Relaxed structures: P41212 TeO2(101) on Fddd RuAl2(111)

2 cells of TeO2(101) on 4 of RuAl2(111), with [010] along [10-1]; the film is strained by +4.7% and −0.5% in the plane and −3.0% along its normal. The learned potential PET-MAD placed the film on the substrate, for up to three pairs of terminations. DFT then relaxed up to 6 Å on each side of the interface, with the rest of the substrate held and the rest of the film rigid, and the same atoms of each slab alone.

The interface (96 Al, 80 O, 48 Ru and 40 Te atoms), relaxed in r2SCAN+rVV10:
264
Lattice="1.1943 4.8304 0 -17.2975 4.8304 0 0 0 56" pbc="T T F"
Al -6.563 2.941 7.423
Al -1.94 2.941 7.423
Al -14.614 7.772 7.423
Al -9.991 7.772 7.423
Al -0.628 0.2 8.044
Al -13.303 5.03 8.044
Al -8.68 5.03 8.044
Al -4.057 5.03 8.044
Ru -8.909 2.543 8.473
Ru -4.286 2.543 8.473
Ru 0.337 2.543 8.473
Ru -12.337 7.374 8.473
Ru -15.814 4.467 9.443
Ru -11.191 4.467 9.443
Ru -6.568 4.467 9.443
Ru -1.945 4.467 9.443
Al -6.586 1.862 9.693
Al -1.963 1.862 9.693
Al -14.637 6.693 9.693
Al -10.014 6.693 9.693
Al -13.538 3.951 10.547
Al -8.915 3.951 10.547
Al -4.292 3.951 10.547
Al 0.331 3.951 10.547
Al -4.254 1.378 10.917
Al -16.928 6.208 10.917
Al -12.306 6.208 10.917
Al -7.683 6.208 10.917
Al -11.197 3.358 11.819
Al -6.574 3.358 11.819
Al -1.951 3.358 11.819
Al -14.626 8.188 11.819
Ru -2.001 0.806 12.155
Ru -14.675 5.637 12.155
Ru -10.052 5.637 12.155
Ru -5.429 5.637 12.155
Ru -8.938 2.799 13.049
Ru -4.315 2.799 13.049
Ru 0.308 2.799 13.049
Ru -12.366 7.629 13.049
Al -17.044 5.08 13.339
Al -12.421 5.08 13.339
Al -7.798 5.08 13.339
Al -3.175 5.08 13.339
Al -6.681 2.241 14.258
Al -2.058 2.241 14.258
Al -14.732 7.071 14.258
Al -10.109 7.071 14.258
Al -14.7 4.5 14.595
Al -10.077 4.5 14.595
Al -5.455 4.5 14.595
Al -0.832 4.501 14.595
Al -4.337 1.661 15.514
Al 0.285 1.661 15.514
Al -12.389 6.492 15.514
Al -7.766 6.492 15.514
Ru -12.443 3.942 15.805
Ru -7.82 3.943 15.805
Ru -3.198 3.942 15.805
Ru -15.872 8.773 15.805
Ru -2.08 1.103 16.723
Ru -14.755 5.934 16.723
Ru -10.132 5.934 16.723
Ru -5.509 5.934 16.723
Al -10.186 3.385 17.014
Al -5.564 3.385 17.014
Al -0.941 3.385 17.014
Al -13.615 8.215 17.014
Al -17.121 5.376 17.933
Al -12.498 5.376 17.933
Al -7.875 5.376 17.933
Al -3.252 5.376 17.933
Al -7.843 2.805 18.27
Al -3.22 2.805 18.27
Al -15.895 7.636 18.27
Al -11.272 7.636 18.27
Al -14.777 4.797 19.189
Al -10.155 4.796 19.189
Al -5.532 4.797 19.189
Al -0.909 4.796 19.189
Ru -5.586 2.247 19.479
Ru -0.963 2.247 19.479
Ru -13.638 7.077 19.479
Ru -9.015 7.077 19.479
Ru -12.521 4.239 20.398
Ru -7.897 4.239 20.398
Ru -3.275 4.239 20.398
Ru -15.949 9.069 20.398
Al -3.329 1.689 20.689
Al -16.004 6.519 20.689
Al -11.381 6.519 20.689
Al -6.758 6.519 20.689
Al -10.263 3.68 21.608
Al -5.641 3.68 21.608
Al -1.018 3.68 21.608
Al -13.692 8.511 21.608
Al -0.986 1.11 21.945
Al -13.66 5.94 21.945
Al -9.037 5.94 21.945
Al -4.414 5.94 21.945
Al -7.92 3.101 22.863
Al -3.297 3.101 22.863
Al -15.972 7.931 22.863
Al -11.349 7.932 22.863
Ru -16.026 5.382 23.154
Ru -11.403 5.382 23.154
Ru -6.78 5.382 23.154
Ru -2.157 5.382 23.154
Ru -1.032 2.541 24.053
Ru -5.656 2.568 24.062
Ru -13.704 7.396 24.069
Ru -9.084 7.369 24.073
Al 0.093 4.811 24.333
Al -9.12 4.826 24.395
Al -13.731 4.858 24.418
Al -4.532 4.868 24.408
Al -3.476 1.965 25.278
Al -16.028 6.842 25.264
Al -11.46 6.813 25.315
Al -6.852 6.777 25.266
Al -11.374 4.222 25.629
Al -2.157 4.206 25.604
Al -14.853 9.111 25.575
Al -6.804 4.188 25.673
Al -1.079 1.476 26.398
Al -4.481 6.351 26.643
Al -9.137 6.175 26.671
Al -13.706 6.277 26.679
Ru 0.077 3.73 26.814
Ru -4.476 3.777 26.816
Ru -9.168 3.636 26.908
Ru -12.613 8.602 26.887
Ru -11.428 5.686 27.583
Ru -2.218 5.673 27.59
Ru -16.115 5.822 27.572
Ru -6.683 5.763 27.6
Al -14.772 8.194 28.02
Al -2.406 3.201 28.115
Al -10.458 7.965 28.079
Al -6.814 3.245 28.25
Al -1.012 0.514 28.816
O -2.265 1.723 29.19
Al -4.954 4.859 29.163
Te -7.999 7.129 29.331
Al -13.54 4.57 29.381
Te 0.563 2.774 29.507
Al -9.829 4.956 29.486
O -11.642 4.381 29.594
O -6.015 3.485 29.951
O -14.377 5.862 30.335
O -4.135 5.612 30.549
O -12.689 8.326 30.848
O -9.115 4.989 31.203
Te -2.438 4.49 31.266
Te -11.577 6.899 31.387
O -3.571 3.077 31.596
O -6.603 6.83 31.605
Te -5.986 2.569 31.691
O -16.858 5.013 31.729
O -0.796 3.284 31.999
Te -14.987 5.417 32.088
O -6.552 4.351 32.539
O -15.297 7.342 32.461
Te -7.975 5.589 32.647
O -12.715 6.162 32.647
O -10.359 7.699 32.582
O -2.566 5.186 33.013
Te 0.629 3.696 33.133
Te -11.484 4.337 34.125
Te -2.988 1.933 34.163
O 0.03 1.95 34.214
O -8.712 4.319 34.193
O -13.339 4.177 34.37
O -4.823 2.098 34.562
O -6.281 6.817 34.874
O -14.771 9.255 34.865
Te -5.013 5.441 35.105
Te -13.595 7.771 35.105
O -1.068 5.444 35.384
O -9.716 7.859 35.384
O -2.972 3.403 35.644
O -11.621 5.818 35.644
Te -8.256 3.693 35.939
Te -16.905 6.109 35.939
O -6.515 4.374 36.162
O -15.164 6.789 36.162
O -0.249 3.198 36.695
O -8.898 5.613 36.695
O -4.284 5.698 36.824
O -12.932 8.113 36.824
Te -1.841 4.216 36.916
Te -10.49 6.631 36.916
Te -5.326 2.602 38.066
Te -13.975 5.017 38.066
O -2.508 2.618 38.155
O -11.156 5.033 38.155
O -7.207 2.627 38.289
O -15.856 5.042 38.289
O 0.002 5.134 38.84
O -8.647 7.549 38.84
Te -7.451 6.07 39.032
Te -16.099 8.486 39.032
O -3.516 6.127 39.308
O -12.165 8.542 39.308
O -5.42 4.086 39.568
O -14.069 6.501 39.568
Te -2.056 1.962 39.863
Te -10.705 4.377 39.863
O -0.315 2.642 40.086
O -8.963 5.057 40.086
O -2.698 3.882 40.619
O -11.346 6.297 40.619
O -6.732 6.382 40.748
O -15.381 8.797 40.748
Te -4.29 4.9 40.84
Te -12.938 7.315 40.84
Te -7.775 3.285 41.99
Te -16.424 5.701 41.99
O -4.956 3.302 42.079
O -13.605 5.717 42.079
O -1.007 0.895 42.213
O -9.656 3.311 42.213
O -2.446 5.817 42.764
O -11.095 8.233 42.764
Te -1.25 4.339 42.956
Te -9.899 6.754 42.956
O -5.964 6.811 43.231
O -14.613 9.226 43.231
O -7.869 4.77 43.492
O -16.517 7.185 43.492
Te -4.504 2.646 43.787
Te -13.153 5.061 43.787
O -2.737 3.324 44.031
O -11.386 5.739 44.031
O -5.101 4.609 44.467
O -13.75 7.024 44.467
O -0.446 4.618 44.66
O -9.095 7.033 44.66
Te -6.7 5.554 44.77
Te -15.349 7.969 44.77
O -3.438 1.407 45.898
Te -1.583 1.529 45.857
O -12.087 3.823 45.898
Te -10.232 3.944 45.857
O -7.327 3.96 46.089
O -15.976 6.375 46.089
O -5.857 1.862 46.873
O -14.506 4.277 46.873
Te -3.723 5.054 47.014
Te -12.372 7.469 47.014
O 0.13 5.046 47.219
O -8.519 7.461 47.219
O -1.856 2.911 47.422
O -10.505 5.326 47.422
Te -6.902 3.491 47.884
Te -15.551 5.906 47.884
O -5.262 4.348 48.231
O -13.911 6.763 48.231
O -7.92 5.151 48.542
O -2.56 5.25 48.486
O -16.569 7.566 48.542
O -11.209 7.666 48.486
Te -0.796 3.97 48.571
Te -9.445 6.385 48.571

The strained slab of P41212 TeO2(101) alone (80 O and 40 Te atoms), relaxed in r2SCAN+rVV10:
120
Lattice="1.1943 4.8304 0 -17.2975 4.8304 0 0 0 32" pbc="T T F"
O -2.006 1.014 6.845
O -10.655 3.429 6.845
Te -0.097 1.3 6.92
Te -8.746 3.716 6.921
O -6.524 3.863 7.014
O -15.172 6.278 7.014
O -4.66 1.738 7.418
O -13.31 4.153 7.418
Te -2.5 4.971 7.644
Te -11.149 7.386 7.645
O -7.204 7.084 8.049
O -15.853 9.498 8.048
O -0.398 2.653 8.283
O -9.047 5.069 8.284
Te -5.712 3.135 8.534
Te -14.361 5.55 8.534
O -4.082 4.063 8.749
O -12.731 6.478 8.749
O -1.735 5.137 9.367
O -10.384 7.552 9.367
O -6.394 5.009 9.532
O -15.042 7.424 9.533
Te 0.678 3.56 9.637
Te -7.971 5.975 9.638
Te -2.813 1.956 10.749
Te -11.462 4.371 10.749
O -0.041 1.945 10.829
O -8.69 4.36 10.829
O -4.679 1.912 10.944
O -13.328 4.327 10.944
O -7.36 2.063 11.521
O -16.009 4.478 11.52
Te -4.966 5.421 11.706
Te -13.615 7.836 11.706
O -2.226 0.644 11.997
O -10.875 3.059 11.997
O -2.936 3.433 12.257
O -11.585 5.849 12.257
Te -8.221 3.724 12.552
Te -16.869 6.139 12.552
O -6.479 4.405 12.775
O -15.128 6.82 12.775
O -0.213 3.229 13.308
O -8.862 5.644 13.308
O -4.248 5.729 13.437
O -12.897 8.144 13.437
Te -1.805 4.247 13.529
Te -10.454 6.662 13.529
Te -5.291 2.633 14.679
Te -13.94 5.048 14.679
O -2.472 2.649 14.768
O -11.121 5.064 14.768
O -7.172 2.658 14.902
O -15.821 5.073 14.902
O -1.157 0.334 15.453
O -9.805 2.749 15.453
Te -7.415 6.101 15.645
Te -16.064 8.517 15.645
O -4.675 1.328 15.921
O -13.323 3.743 15.921
O -5.385 4.117 16.181
O -14.033 6.532 16.181
Te -2.02 1.993 16.476
Te -10.669 4.408 16.476
O -0.279 2.673 16.699
O -8.928 5.088 16.699
O -2.662 3.913 17.232
O -11.311 6.328 17.232
O -6.696 6.413 17.361
O -15.345 8.828 17.361
Te -4.254 4.931 17.453
Te -12.902 7.346 17.453
Te -7.739 3.316 18.603
Te -16.388 5.732 18.603
O -4.92 3.333 18.692
O -13.569 5.748 18.692
O -0.972 0.926 18.826
O -9.62 3.342 18.826
O -3.605 1.018 19.377
O -12.254 3.433 19.377
Te -1.215 4.37 19.569
Te -9.863 6.785 19.569
O -7.123 2.012 19.844
O -15.772 4.427 19.844
O -7.833 4.801 20.105
O -16.482 7.216 20.105
Te -4.469 2.677 20.399
Te -13.117 5.092 20.399
O -2.701 3.355 20.644
O -11.35 5.77 20.644
O -5.065 4.64 21.08
O -13.714 7.055 21.08
O -0.41 4.649 21.273
O -9.059 7.064 21.273
Te -6.665 5.585 21.383
Te -15.313 8 21.383
O -3.402 1.438 22.511
Te -1.548 1.56 22.47
O -12.051 3.854 22.511
Te -10.196 3.975 22.47
O -7.292 3.991 22.701
O -15.94 6.406 22.701
O -5.822 1.893 23.486
O -14.47 4.308 23.486
Te -3.688 5.085 23.627
Te -12.336 7.5 23.627
O 0.166 5.077 23.832
O -8.483 7.492 23.832
O -1.821 2.942 24.035
O -10.47 5.357 24.035
Te -6.866 3.522 24.497
Te -15.515 5.937 24.497
O -5.226 4.379 24.844
O -13.875 6.794 24.844
O -2.524 5.281 25.099
O -11.173 7.697 25.099
Te -0.76 4.001 25.184
O -7.885 5.182 25.155
Te -9.409 6.416 25.184
O -16.533 7.597 25.155
